Relaxed structures from a DFT study of Ag on Se's site in free-standing monolayer 2H-WSe2

They can include metastable forms and reference structures, such as a clean host or a free molecule. Learned potentials proposed many of the starting structures, and made any amorphous part.

A slab (AgSe71W36, charge -1, net moment 2 μB), relaxed in HSE06:
108
Lattice="19.7233 0 0 -9.8616 17.0809 0 0 0 19" pbc="T T F"
Se 0 1.898 7.644
Se 3.305 1.895 7.646
Se 16.419 1.894 7.647
Se -1.65 4.762 7.646
Se 1.65 4.763 7.647
Se -8.206 16.118 7.647
Se 8.207 16.117 7.646
Se 6.578 1.899 7.693
Se 9.861 1.898 7.704
Se 13.145 1.898 7.693
Se 4.933 4.747 7.694
Se 8.219 4.745 7.704
Se 11.504 4.744 7.704
Se 14.79 4.745 7.694
Se -3.29 7.595 7.693
Se 0 7.597 7.689
Se 3.29 7.596 7.693
Se 6.575 7.593 7.704
Se 9.862 7.591 7.709
Se 13.148 7.592 7.704
Se -4.931 10.438 7.704
Se -1.644 10.441 7.697
Se 1.645 10.442 7.697
Se 4.932 10.438 7.704
Se 8.218 10.437 7.704
Se 11.506 10.437 7.704
Se -6.572 13.281 7.693
Se -3.285 13.283 7.697
Se 0 13.285 7.7
Se 3.286 13.284 7.697
Se 6.574 13.281 7.693
Se 9.862 13.282 7.694
Se -4.927 16.13 7.689
Se -1.641 16.131 7.697
Se 1.641 16.131 7.697
Se 4.927 16.129 7.689
W 3.275 0.008 9.328
W 16.45 0.007 9.327
W 4.923 2.84 9.343
W 14.801 2.839 9.342
W 1.655 2.853 9.273
W 18.07 2.854 9.273
W -3.277 5.69 9.342
W -0.001 5.679 9.327
W 3.277 5.691 9.342
W -8.215 14.244 9.342
W 8.217 14.244 9.343
W 9.861 17.069 9.273
W 6.575 0 9.353
W 13.148 0 9.353
W 8.215 2.845 9.363
W 11.509 2.845 9.363
W 6.573 5.693 9.361
W 9.862 5.691 9.367
W 13.15 5.692 9.361
W -4.928 8.538 9.363
W -1.644 8.541 9.353
W 1.645 8.542 9.353
W 4.928 8.539 9.363
W 8.217 8.541 9.367
W 11.507 8.541 9.367
W -6.574 11.39 9.363
W -3.285 11.388 9.361
W 0 11.386 9.36
W 3.286 11.389 9.361
W 6.575 11.391 9.363
W 9.862 11.389 9.361
W -4.93 14.233 9.353
W -1.644 14.234 9.36
W 1.645 14.234 9.36
W 4.931 14.233 9.353
W 0 17.078 9.361
Se 3.237 1.898 10.99
Se 6.558 1.896 11.015
Se 9.861 1.896 11.022
Se 13.166 1.896 11.015
Se 16.487 1.896 10.989
Se -1.618 4.702 10.99
Se 1.618 4.703 10.989
Se 4.916 4.737 11.006
Se 8.213 4.742 11.025
Se 11.51 4.741 11.025
Se 14.807 4.736 11.006
Se -3.278 7.578 11.015
Se 0 7.573 10.999
Se 3.278 7.579 11.015
Se 6.57 7.589 11.025
Se 9.862 7.591 11.027
Se 13.154 7.588 11.025
Se -4.929 10.439 11.022
Se -1.642 10.434 11.02
Se 1.643 10.434 11.02
Se 4.93 10.44 11.022
Se 8.219 10.444 11.025
Se 11.505 10.443 11.025
Se -6.581 13.3 11.015
Se -3.29 13.288 11.02
Se 0 13.285 11.02
Se 3.291 13.289 11.02
Se 6.582 13.3 11.015
Se 9.863 13.302 11.006
Se -4.947 16.141 10.999
Se -1.648 16.133 11.02
Se 1.648 16.133 11.02
Se 4.948 16.142 10.999
Se -8.242 16.176 10.989
Se 8.243 16.175 10.99
Ag 0.002 1.899 11.356

A slab (AgSe71W36, charge -1), relaxed in HSE06:
108
Lattice="19.7233 0 0 -9.8616 17.0809 0 0 0 19" pbc="T T F"
Se -0.001 1.862 7.605
Se -1.647 4.776 7.64
Se 1.646 4.773 7.643
Se -8.202 16.085 7.633
Se 8.204 16.086 7.635
Se 3.229 1.917 7.702
Se 6.555 1.904 7.712
Se 9.862 1.904 7.725
Se 13.168 1.904 7.712
Se 16.493 1.918 7.701
Se 4.919 4.737 7.714
Se 8.212 4.738 7.728
Se 11.511 4.738 7.728
Se 14.803 4.738 7.713
Se -3.29 7.594 7.701
Se 0 7.632 7.672
Se 3.289 7.593 7.702
Se 6.57 7.579 7.717
Se 9.861 7.576 7.723
Se 13.152 7.58 7.716
Se -4.93 10.433 7.705
Se 4.93 10.432 7.706
Se 8.214 10.418 7.707
Se 11.509 10.418 7.707
Se -1.646 10.456 7.694
Se 1.647 10.456 7.695
Se -6.569 13.266 7.689
Se -3.287 13.292 7.698
Se 0.001 13.3 7.702
Se 3.288 13.292 7.699
Se 6.57 13.267 7.69
Se 9.862 13.252 7.681
Se -4.935 16.137 7.688
Se -1.646 16.144 7.711
Se 1.647 16.144 7.711
Se 4.937 16.137 7.689
W 9.865 17.031 9.241
W -1.493 2.939 9.295
W 1.491 2.934 9.298
W -0.001 5.725 9.318
W 8.221 14.219 9.332
W 11.503 14.219 9.331
W -6.615 17.052 9.327
W 6.616 17.054 9.328
W 6.559 0.003 9.366
W 9.862 0.003 9.376
W 13.165 0.003 9.366
W 4.898 2.844 9.363
W 8.203 2.839 9.384
W 11.52 2.84 9.384
W 14.824 2.845 9.362
W -3.261 5.691 9.358
W 3.26 5.69 9.359
W 6.559 5.688 9.381
W 9.861 5.683 9.387
W 13.164 5.688 9.38
W -4.926 8.538 9.37
W 4.926 8.537 9.37
W 8.214 8.529 9.378
W 11.509 8.529 9.377
W -1.642 8.556 9.35
W 1.642 8.556 9.351
W -3.288 11.395 9.361
W 0 11.399 9.358
W 3.289 11.395 9.362
W 6.573 11.381 9.364
W 9.862 11.369 9.36
W 13.15 11.381 9.363
W -4.936 14.237 9.352
W -1.647 14.241 9.364
W 1.648 14.241 9.365
W 4.937 14.238 9.353
Se 3.149 1.905 10.954
Se 6.535 1.893 11.034
Se 9.862 1.896 11.04
Se 13.189 1.893 11.034
Se 16.574 1.908 10.953
Se 4.897 4.732 11.029
Se 8.206 4.737 11.043
Se 11.518 4.738 11.042
Se 14.826 4.734 11.028
Se -1.575 4.756 11.024
Se 1.573 4.754 11.024
Se -3.27 7.589 11.019
Se 0 7.605 11.002
Se 3.269 7.588 11.02
Se 6.562 7.587 11.038
Se 9.862 7.585 11.041
Se 13.161 7.587 11.038
Se -4.927 10.441 11.025
Se -1.643 10.447 11.018
Se 1.643 10.447 11.018
Se 4.927 10.441 11.026
Se 8.216 10.435 11.028
Se 11.507 10.435 11.028
Se -6.584 13.293 11.012
Se -3.297 13.294 11.02
Se 0 13.293 11.022
Se 3.297 13.295 11.021
Se 6.585 13.293 11.013
Se 9.862 13.281 11.001
Se -8.261 16.146 10.985
Se -4.966 16.14 11.007
Se -1.655 16.136 11.028
Se 1.656 16.136 11.028
Se 4.967 16.141 11.008
Se 8.264 16.147 10.984
Ag -0.003 1.807 11.395

A slab (AgSe71W36, charge -1), relaxed in HSE06:
108
Lattice="19.7233 0 0 -9.8616 17.0809 0 0 0 19" pbc="T T F"
Se -0.031 1.915 7.608
Se 3.314 1.886 7.641
Se 16.389 1.908 7.635
Se -1.676 4.781 7.634
Se -8.194 16.114 7.641
Se 6.577 1.899 7.701
Se 9.856 1.9 7.705
Se 13.131 1.902 7.689
Se 1.632 4.686 7.701
Se 4.919 4.738 7.713
Se 8.206 4.747 7.716
Se 11.486 4.752 7.707
Se 14.764 4.761 7.681
Se -3.3 7.605 7.689
Se 0.002 7.585 7.688
Se 3.283 7.572 7.712
Se 6.566 7.589 7.727
Se 9.848 7.599 7.722
Se 13.133 7.605 7.707
Se -4.935 10.442 7.705
Se -1.638 10.435 7.698
Se 1.653 10.43 7.71
Se 4.937 10.435 7.725
Se 8.215 10.446 7.727
Se 11.497 10.447 7.716
Se -6.573 13.282 7.701
Se -3.273 13.274 7.694
Se 0.013 13.278 7.702
Se 3.299 13.282 7.71
Se 6.589 13.299 7.712
Se 9.862 13.298 7.713
Se -4.896 16.112 7.673
Se -1.627 16.126 7.695
Se 1.65 16.129 7.699
Se 4.938 16.134 7.689
Se 8.262 16.171 7.7
W 18.037 2.874 9.243
W 16.433 0.049 9.328
W 0.151 0.082 9.296
W 1.647 2.674 9.296
W 14.781 2.857 9.332
W -0.045 5.673 9.327
W 16.422 5.699 9.332
W -6.549 17.066 9.319
W 13.155 0.003 9.353
W 4.915 2.825 9.358
W 8.213 2.844 9.37
W 11.5 2.849 9.364
W 3.27 5.667 9.362
W 6.562 5.683 9.38
W 9.85 5.696 9.377
W 13.134 5.703 9.36
W -1.643 8.534 9.352
W 1.639 8.525 9.365
W 4.917 8.531 9.383
W 8.209 8.545 9.386
W 11.498 8.55 9.377
W 14.788 8.545 9.364
W -6.574 11.393 9.37
W -3.281 11.383 9.361
W 0.004 11.381 9.364
W 3.29 11.386 9.375
W 6.576 11.404 9.383
W 9.864 11.403 9.38
W -4.916 14.227 9.35
W -1.633 14.228 9.358
W 1.652 14.234 9.364
W 4.942 14.246 9.366
W -8.207 14.258 9.358
W 8.233 14.262 9.362
W -3.274 17.072 9.351
W 0.007 17.078 9.361
Se 3.261 1.834 11.024
Se 6.563 1.884 11.019
Se 9.862 1.893 11.025
Se 13.161 1.902 11.013
Se 16.471 1.929 10.985
Se 1.582 4.622 10.954
Se -1.653 4.701 10.986
Se 4.904 4.721 11.028
Se 8.208 4.737 11.038
Se 11.502 4.745 11.028
Se 14.789 4.747 11.001
Se -3.285 7.58 11.012
Se -0.01 7.557 11.007
Se 3.263 7.559 11.033
Se 6.562 7.584 11.042
Se 9.857 7.594 11.04
Se 13.147 7.595 11.028
Se -4.927 10.44 11.025
Se -1.64 10.425 11.02
Se 1.642 10.426 11.028
Se 4.929 10.439 11.039
Se 8.218 10.452 11.042
Se 11.507 10.451 11.037
Se -6.568 13.301 11.019
Se -3.279 13.281 11.018
Se 0.007 13.281 11.022
Se 3.297 13.293 11.028
Se 6.59 13.322 11.033
Se 9.869 13.319 11.028
Se -4.92 16.125 11.001
Se -1.636 16.127 11.018
Se 1.657 16.136 11.02
Se -8.175 16.186 11.023
Se 4.957 16.158 11.007
Se 8.294 16.245 10.955
Ag -0.077 1.942 11.392

A slab (AgSe71W36, charge -2, net moment 1 μB), relaxed in r2SCAN+rVV10:
108
Lattice="19.7951 0 0 -9.8975 17.143 0 0 0 19" pbc="T T F"
Se -0.002 1.888 7.715
Se 3.289 1.899 7.721
Se 16.51 1.904 7.724
Se -1.653 4.81 7.687
Se 1.646 4.8 7.694
Se 0 7.651 7.734
Se -6.59 13.319 7.748
Se 6.593 13.32 7.748
Se 9.899 13.314 7.744
Se -8.224 16.151 7.69
Se -4.944 16.187 7.744
Se 4.949 16.19 7.745
Se 8.23 16.155 7.692
Se 6.591 1.905 7.759
Se 9.898 1.907 7.771
Se 13.205 1.906 7.758
Se 4.939 4.757 7.76
Se 8.243 4.757 7.774
Se 11.55 4.758 7.774
Se 14.853 4.76 7.758
Se -3.3 7.629 7.754
Se 3.298 7.625 7.755
Se 6.594 7.612 7.769
Se 9.897 7.611 7.775
Se 13.199 7.614 7.768
Se -4.947 10.474 7.763
Se -1.65 10.492 7.753
Se 1.651 10.491 7.753
Se 4.947 10.473 7.763
Se 8.245 10.464 7.765
Se 11.55 10.465 7.764
Se -3.294 13.335 7.755
Se 0.002 13.342 7.76
Se 3.297 13.335 7.755
Se -1.646 16.194 7.76
Se 1.649 16.195 7.76
W -1.615 2.938 9.336
W 1.618 2.914 9.339
W 9.907 17.069 9.314
W 9.899 -0.001 9.429
W 4.925 2.845 9.409
W 14.869 2.849 9.407
W 8.24 2.851 9.433
W 11.556 2.852 9.433
W -3.274 5.718 9.407
W -0.008 5.735 9.382
W 3.272 5.714 9.408
W 6.586 5.708 9.43
W 9.896 5.707 9.438
W 13.207 5.711 9.429
W -4.945 8.573 9.428
W -1.645 8.588 9.412
W 1.646 8.587 9.413
W 4.944 8.57 9.428
W 8.243 8.565 9.434
W 11.551 8.565 9.434
W -6.596 11.425 9.425
W -3.296 11.434 9.423
W 0.001 11.436 9.42
W 3.298 11.434 9.423
W 6.597 11.425 9.425
W 9.898 11.419 9.42
W -8.238 14.284 9.394
W -4.944 14.284 9.412
W -1.65 14.29 9.423
W 1.653 14.291 9.423
W 4.948 14.287 9.413
W 8.243 14.285 9.394
W -6.622 17.121 9.387
W -3.302 17.139 9.418
W 3.305 17.141 9.418
W 6.626 17.125 9.387
Se 3.208 1.901 11.039
Se 16.593 1.91 11.033
Se 6.569 1.898 11.085
Se 9.899 1.902 11.094
Se 13.228 1.9 11.085
Se 1.596 4.744 11.069
Se 4.915 4.747 11.074
Se -1.604 4.752 11.076
Se 8.236 4.755 11.096
Se 11.558 4.756 11.095
Se 14.877 4.75 11.072
Se -3.283 7.615 11.079
Se -0.001 7.622 11.065
Se 3.282 7.612 11.08
Se 6.587 7.612 11.095
Se 9.897 7.615 11.098
Se 13.207 7.614 11.094
Se -4.944 10.479 11.089
Se -1.647 10.482 11.085
Se 1.649 10.482 11.085
Se 4.945 10.478 11.089
Se 8.247 10.477 11.09
Se 11.548 10.477 11.09
Se -6.601 13.344 11.078
Se -3.302 13.34 11.085
Se 0.002 13.339 11.085
Se 3.306 13.341 11.085
Se 6.604 13.345 11.077
Se 9.899 13.342 11.059
Se -8.278 16.217 11.055
Se -4.97 16.197 11.065
Se -1.655 16.193 11.089
Se 1.658 16.194 11.089
Se 4.975 16.2 11.065
Se 8.287 16.219 11.051
Ag -0.007 1.858 11.313

A slab (AgSe71W36, charge -2, net moment 3 μB), relaxed in r2SCAN+rVV10:
108
Lattice="19.7951 0 0 -9.8975 17.143 0 0 0 19" pbc="T T F"
Se -0.001 1.905 7.671
Se 3.318 1.902 7.68
Se 6.602 1.906 7.733
Se 9.899 1.907 7.748
Se 13.193 1.907 7.729
Se 16.478 1.904 7.675
Se -1.657 4.781 7.672
Se 1.656 4.777 7.683
Se 4.952 4.763 7.732
Se 8.25 4.763 7.75
Se 11.546 4.762 7.746
Se 14.845 4.763 7.734
Se -3.302 7.623 7.73
Se 0.003 7.625 7.728
Se 3.303 7.621 7.73
Se 6.599 7.62 7.749
Se 13.196 7.621 7.746
Se -4.95 10.475 7.746
Se -1.65 10.48 7.74
Se 1.651 10.478 7.738
Se 4.951 10.476 7.748
Se 8.248 10.476 7.748
Se 11.548 10.475 7.748
Se -6.597 13.33 7.733
Se -3.297 13.332 7.739
Se 0.001 13.334 7.741
Se 3.298 13.332 7.739
Se 6.599 13.329 7.729
Se 9.899 13.331 7.733
Se -8.235 16.175 7.676
Se -4.943 16.189 7.728
Se -1.646 16.191 7.739
Se 1.647 16.19 7.74
Se 4.946 16.187 7.729
Se 8.239 16.177 7.681
Se 9.899 7.619 7.751
W 1.656 2.854 9.305
W 18.135 2.869 9.301
W -9.889 17.135 9.304
W 3.281 0.007 9.362
W 6.599 0.003 9.394
W 9.896 -0.001 9.404
W 13.199 0.006 9.394
W 16.513 0.014 9.362
W 4.938 2.85 9.383
W 14.857 2.844 9.379
W 8.242 2.852 9.407
W 11.557 2.855 9.405
W -3.28 5.711 9.38
W -0.007 5.694 9.362
W 3.29 5.712 9.381
W 6.593 5.712 9.405
W 9.902 5.715 9.412
W 13.197 5.714 9.403
W -4.942 8.566 9.405
W -1.651 8.568 9.393
W 1.657 8.569 9.394
W 4.94 8.566 9.406
W 8.251 8.572 9.412
W 11.548 8.57 9.411
W -6.598 11.436 9.406
W -3.299 11.43 9.404
W 0.002 11.43 9.402
W 3.296 11.43 9.404
W 6.601 11.439 9.406
W 9.897 11.433 9.404
W -8.245 14.303 9.381
W -4.951 14.287 9.394
W -1.648 14.286 9.402
W 1.65 14.285 9.402
W 4.956 14.281 9.394
W 8.244 14.297 9.38
Se 3.242 1.902 11.028
Se 16.556 1.906 11.028
Se -1.62 4.713 11.031
Se 1.618 4.71 11.023
Se 4.931 4.751 11.05
Se 14.866 4.751 11.043
Se 0.002 7.595 11.037
Se 9.898 13.356 11.047
Se -8.274 16.241 11.031
Se -4.968 16.203 11.039
Se 4.971 16.202 11.036
Se 8.279 16.244 11.024
Se 6.578 1.903 11.059
Se 9.9 1.904 11.065
Se 13.219 1.904 11.059
Se 8.243 4.759 11.068
Se 11.554 4.758 11.069
Se -3.287 7.602 11.058
Se 3.288 7.601 11.061
Se 6.592 7.616 11.068
Se 9.899 7.619 11.074
Se 13.204 7.616 11.069
Se -4.947 10.476 11.065
Se -1.648 10.471 11.061
Se 1.648 10.469 11.063
Se 4.949 10.478 11.064
Se 8.248 10.484 11.069
Se 11.547 10.483 11.068
Se -3.303 13.338 11.062
Se 0.001 13.333 11.064
Se 3.305 13.339 11.062
Se -6.607 13.353 11.058
Se 6.609 13.352 11.061
Se -1.655 16.193 11.063
Se 1.657 16.192 11.061
Ag -0.006 1.906 11.329

A slab (AgSe71W36, charge +1), relaxed in rev-vdW-DF2:
108
Lattice="19.8263 0 0 -9.9132 17.1701 0 0 0 19" pbc="T T F"
Se 0 1.907 7.594
Se 3.299 1.925 7.649
Se 16.527 1.926 7.649
Se -1.665 4.756 7.648
Se 1.664 4.755 7.649
Se 8.28 16.212 7.649
Se 6.606 1.915 7.691
Se 9.913 1.912 7.698
Se 13.22 1.915 7.69
Se 4.958 4.77 7.692
Se 8.261 4.771 7.699
Se 11.564 4.771 7.698
Se 14.867 4.771 7.691
Se -3.31 7.626 7.69
Se 0 7.624 7.686
Se 3.309 7.625 7.691
Se 6.61 7.631 7.699
Se 9.913 7.631 7.701
Se 13.215 7.631 7.698
Se -4.961 10.491 7.698
Se -1.655 10.49 7.691
Se 1.654 10.49 7.691
Se 4.96 10.49 7.698
Se 8.262 10.491 7.699
Se 11.564 10.491 7.699
Se -6.617 13.353 7.691
Se -3.308 13.354 7.692
Se 0 13.354 7.692
Se 3.308 13.354 7.691
Se 6.616 13.353 7.691
Se 9.913 13.352 7.691
Se -8.279 16.211 7.65
Se -4.962 16.219 7.686
Se -1.654 16.22 7.691
Se 1.653 16.219 7.691
Se 4.962 16.219 7.685
W 0 0.046 9.298
W 3.268 0.02 9.341
W 16.558 0.021 9.34
W -1.613 2.838 9.298
W 1.613 2.839 9.298
W -0.001 5.681 9.34
W 6.601 0.006 9.369
W 9.913 0.001 9.375
W 13.225 0.007 9.368
W 4.939 2.861 9.367
W 8.255 2.863 9.379
W 11.571 2.863 9.379
W 14.886 2.861 9.366
W -3.296 5.709 9.366
W 3.295 5.709 9.367
W 6.607 5.722 9.38
W 9.913 5.723 9.383
W 13.218 5.723 9.379
W -1.655 8.575 9.369
W 1.654 8.575 9.369
W 4.955 8.579 9.379
W 8.26 8.585 9.383
W 11.565 8.585 9.383
W 14.87 8.579 9.379
W -3.306 11.445 9.375
W 0 11.442 9.372
W 3.305 11.446 9.375
W 9.913 11.448 9.38
W 6.613 11.45 9.379
W 13.213 11.45 9.38
W -8.269 14.323 9.368
W -4.967 14.311 9.37
W -1.656 14.311 9.372
W 1.656 14.31 9.371
W 4.966 14.312 9.369
W 8.269 14.323 9.367
Se 3.243 1.906 11.024
Se 16.583 1.905 11.023
Se -1.621 4.717 11.023
Se 1.619 4.717 11.023
Se 0 7.598 11.033
Se -4.984 16.232 11.035
Se 4.985 16.232 11.033
Se -8.29 16.27 11.024
Se 8.29 16.271 11.023
Se 6.592 1.908 11.054
Se 9.913 1.908 11.058
Se 13.234 1.908 11.053
Se 4.948 4.765 11.054
Se 8.258 4.768 11.064
Se 11.568 4.768 11.063
Se 14.878 4.764 11.053
Se -3.297 7.616 11.053
Se 3.296 7.616 11.054
Se 6.606 7.629 11.064
Se 9.913 7.631 11.066
Se 13.22 7.629 11.063
Se -4.957 10.492 11.058
Se -1.651 10.485 11.053
Se 1.651 10.485 11.052
Se 4.956 10.493 11.058
Se 8.261 10.496 11.064
Se 11.565 10.496 11.064
Se -6.618 13.368 11.054
Se -3.311 13.359 11.053
Se 0 13.354 11.051
Se 3.31 13.359 11.052
Se 6.617 13.369 11.053
Se 9.913 13.364 11.054
Se -1.659 16.219 11.053
Se 1.659 16.219 11.052
Ag 0.003 1.909 11.406

A slab (AgSe71W36, net moment 1 μB), relaxed in rev-vdW-DF2:
108
Lattice="19.8263 0 0 -9.9132 17.1701 0 0 0 19" pbc="T T F"
Se -0.006 1.888 7.624
Se -1.662 4.781 7.645
Se -8.25 16.188 7.634
Se 8.258 16.194 7.642
Se 3.277 1.924 7.679
Se 6.597 1.914 7.705
Se 9.912 1.913 7.714
Se 13.226 1.914 7.703
Se 16.542 1.925 7.674
Se 1.656 4.766 7.659
Se 4.949 4.765 7.707
Se 8.256 4.767 7.714
Se 11.565 4.767 7.713
Se 14.871 4.769 7.701
Se -3.308 7.633 7.695
Se 0 7.643 7.685
Se 3.305 7.626 7.699
Se 6.606 7.624 7.709
Se 9.911 7.624 7.711
Se 13.217 7.627 7.705
Se -4.957 10.49 7.7
Se -1.653 10.499 7.694
Se 1.655 10.498 7.696
Se 4.957 10.488 7.704
Se 8.259 10.483 7.703
Se 11.566 10.483 7.701
Se -6.606 13.344 7.689
Se 6.609 13.346 7.692
Se 9.913 13.34 7.686
Se -3.303 13.357 7.695
Se 0.002 13.361 7.7
Se 3.308 13.358 7.698
Se -4.959 16.221 7.692
Se -1.652 16.223 7.702
Se 1.655 16.224 7.704
Se 4.965 16.224 7.696
W 3.268 -0.001 9.349
W -1.584 2.906 9.311
W 1.57 2.877 9.324
W -0.005 5.712 9.347
W -9.895 17.143 9.282
W 6.601 0.004 9.38
W 9.914 0.001 9.387
W 13.228 0.006 9.381
W 16.562 0.007 9.351
W 4.932 2.858 9.38
W 8.25 2.859 9.393
W 11.574 2.86 9.392
W 14.891 2.863 9.375
W -3.289 5.719 9.372
W 3.285 5.713 9.378
W 6.6 5.72 9.392
W 9.911 5.719 9.394
W 13.223 5.723 9.388
W -4.955 8.582 9.382
W -1.654 8.588 9.371
W 1.652 8.586 9.373
W 4.952 8.58 9.386
W 8.258 8.58 9.39
W 11.566 8.581 9.388
W -6.61 11.445 9.379
W -3.304 11.45 9.377
W 0.001 11.449 9.376
W 3.305 11.45 9.38
W 6.61 11.447 9.382
W 9.914 11.44 9.378
W -8.261 14.31 9.357
W -4.962 14.309 9.371
W -1.654 14.312 9.379
W 1.657 14.313 9.381
W 4.966 14.311 9.374
W 8.266 14.311 9.359
Se 3.215 1.905 11.023
Se 16.611 1.919 11.018
Se 1.602 4.744 11.047
Se -1.613 4.755 11.049
Se -0.002 7.621 11.04
Se 9.915 13.359 11.044
Se -8.286 16.242 11.033
Se -4.984 16.226 11.041
Se 4.989 16.231 11.043
Se 8.303 16.251 11.026
Se 6.583 1.904 11.066
Se 9.913 1.907 11.07
Se 13.243 1.908 11.066
Se 4.936 4.761 11.065
Se 8.253 4.766 11.074
Se 11.572 4.767 11.072
Se 14.887 4.766 11.059
Se -3.295 7.625 11.056
Se 3.291 7.622 11.06
Se 6.602 7.628 11.071
Se 9.913 7.63 11.071
Se 13.223 7.63 11.068
Se -4.955 10.494 11.06
Se -1.651 10.493 11.056
Se 1.651 10.493 11.058
Se 4.955 10.494 11.063
Se 8.261 10.494 11.065
Se 11.566 10.494 11.064
Se -6.617 13.363 11.052
Se -3.311 13.36 11.057
Se 0.001 13.357 11.058
Se 3.313 13.361 11.059
Se 6.621 13.366 11.055
Se -1.659 16.218 11.063
Se 1.662 16.22 11.064
Ag -0.014 1.863 11.376

A slab (AgSe71W36, charge -1, net moment 2 μB), relaxed in rev-vdW-DF2:
108
Lattice="19.8263 0 0 -9.9132 17.1701 0 0 0 19" pbc="T T F"
Se 0.001 1.908 7.669
Se 3.319 1.908 7.662
Se 6.611 1.909 7.708
Se 9.913 1.909 7.718
Se 13.215 1.908 7.707
Se 16.509 1.908 7.663
Se -1.66 4.782 7.662
Se 1.658 4.782 7.663
Se 4.957 4.77 7.709
Se 8.261 4.769 7.719
Se 11.565 4.769 7.719
Se 14.869 4.77 7.708
Se -3.306 7.633 7.707
Se 0 7.633 7.703
Se 3.307 7.634 7.707
Se 6.609 7.632 7.719
Se 9.913 7.631 7.723
Se 13.217 7.631 7.719
Se -4.957 10.492 7.718
Se -1.653 10.495 7.709
Se 1.653 10.496 7.709
Se 4.958 10.493 7.717
Se 8.261 10.493 7.718
Se 11.566 10.492 7.719
Se -6.608 13.352 7.707
Se -3.302 13.353 7.71
Se 0 13.355 7.713
Se 3.303 13.353 7.709
Se 6.608 13.352 7.706
Se 9.914 13.354 7.708
Se -8.253 16.206 7.664
Se -4.955 16.215 7.704
Se -1.65 16.216 7.71
Se 1.649 16.216 7.709
Se 4.955 16.215 7.703
Se 8.254 16.204 7.661
W 1.665 2.868 9.315
W 18.164 2.869 9.316
W 9.911 17.157 9.315
W 3.289 0.012 9.363
W 6.61 0 9.387
W 13.217 -0.001 9.386
W 16.54 0.008 9.362
W 4.947 2.853 9.378
W 8.257 2.86 9.397
W 11.569 2.859 9.397
W 14.879 2.852 9.377
W -3.292 5.719 9.377
W -0.001 5.705 9.362
W 3.291 5.72 9.377
W 6.606 5.722 9.395
W 9.913 5.721 9.401
W 13.22 5.722 9.395
W -4.953 8.583 9.396
W -1.652 8.586 9.386
W 1.652 8.587 9.386
W 4.953 8.583 9.396
W 8.259 8.586 9.401
W 11.567 8.586 9.401
W -3.302 11.448 9.394
W 0 11.445 9.391
W 3.302 11.449 9.393
W 9.913 11.45 9.395
W -6.609 11.451 9.396
W 6.609 11.451 9.396
W -8.257 14.322 9.377
W -4.955 14.308 9.387
W -1.653 14.309 9.392
W 1.654 14.309 9.391
W 4.956 14.308 9.386
W 8.258 14.322 9.377
W 0 17.167 9.394
Se 3.255 1.906 11.049
Se 16.573 1.905 11.047
Se -1.625 4.728 11.049
Se 1.624 4.728 11.047
Se -8.284 16.262 11.047
Se 8.284 16.26 11.048
Se 6.592 1.905 11.069
Se 9.913 1.905 11.075
Se 13.234 1.904 11.069
Se 4.94 4.761 11.06
Se 8.255 4.766 11.078
Se 11.571 4.766 11.078
Se 14.886 4.76 11.06
Se -3.293 7.618 11.068
Se 0 7.611 11.051
Se 3.294 7.619 11.068
Se 6.603 7.629 11.078
Se 9.913 7.631 11.08
Se 13.223 7.628 11.078
Se -4.954 10.494 11.074
Se -1.65 10.489 11.072
Se 1.651 10.489 11.072
Se 4.955 10.495 11.074
Se 8.261 10.499 11.078
Se 11.566 10.499 11.078
Se -6.614 13.37 11.069
Se -3.307 13.358 11.073
Se 0 13.354 11.071
Se 3.308 13.358 11.072
Se 6.615 13.371 11.068
Se 9.914 13.373 11.059
Se -4.974 16.226 11.052
Se -1.657 16.217 11.073
Se 1.657 16.217 11.072
Se 4.975 16.226 11.051
Ag 0.003 1.907 11.339
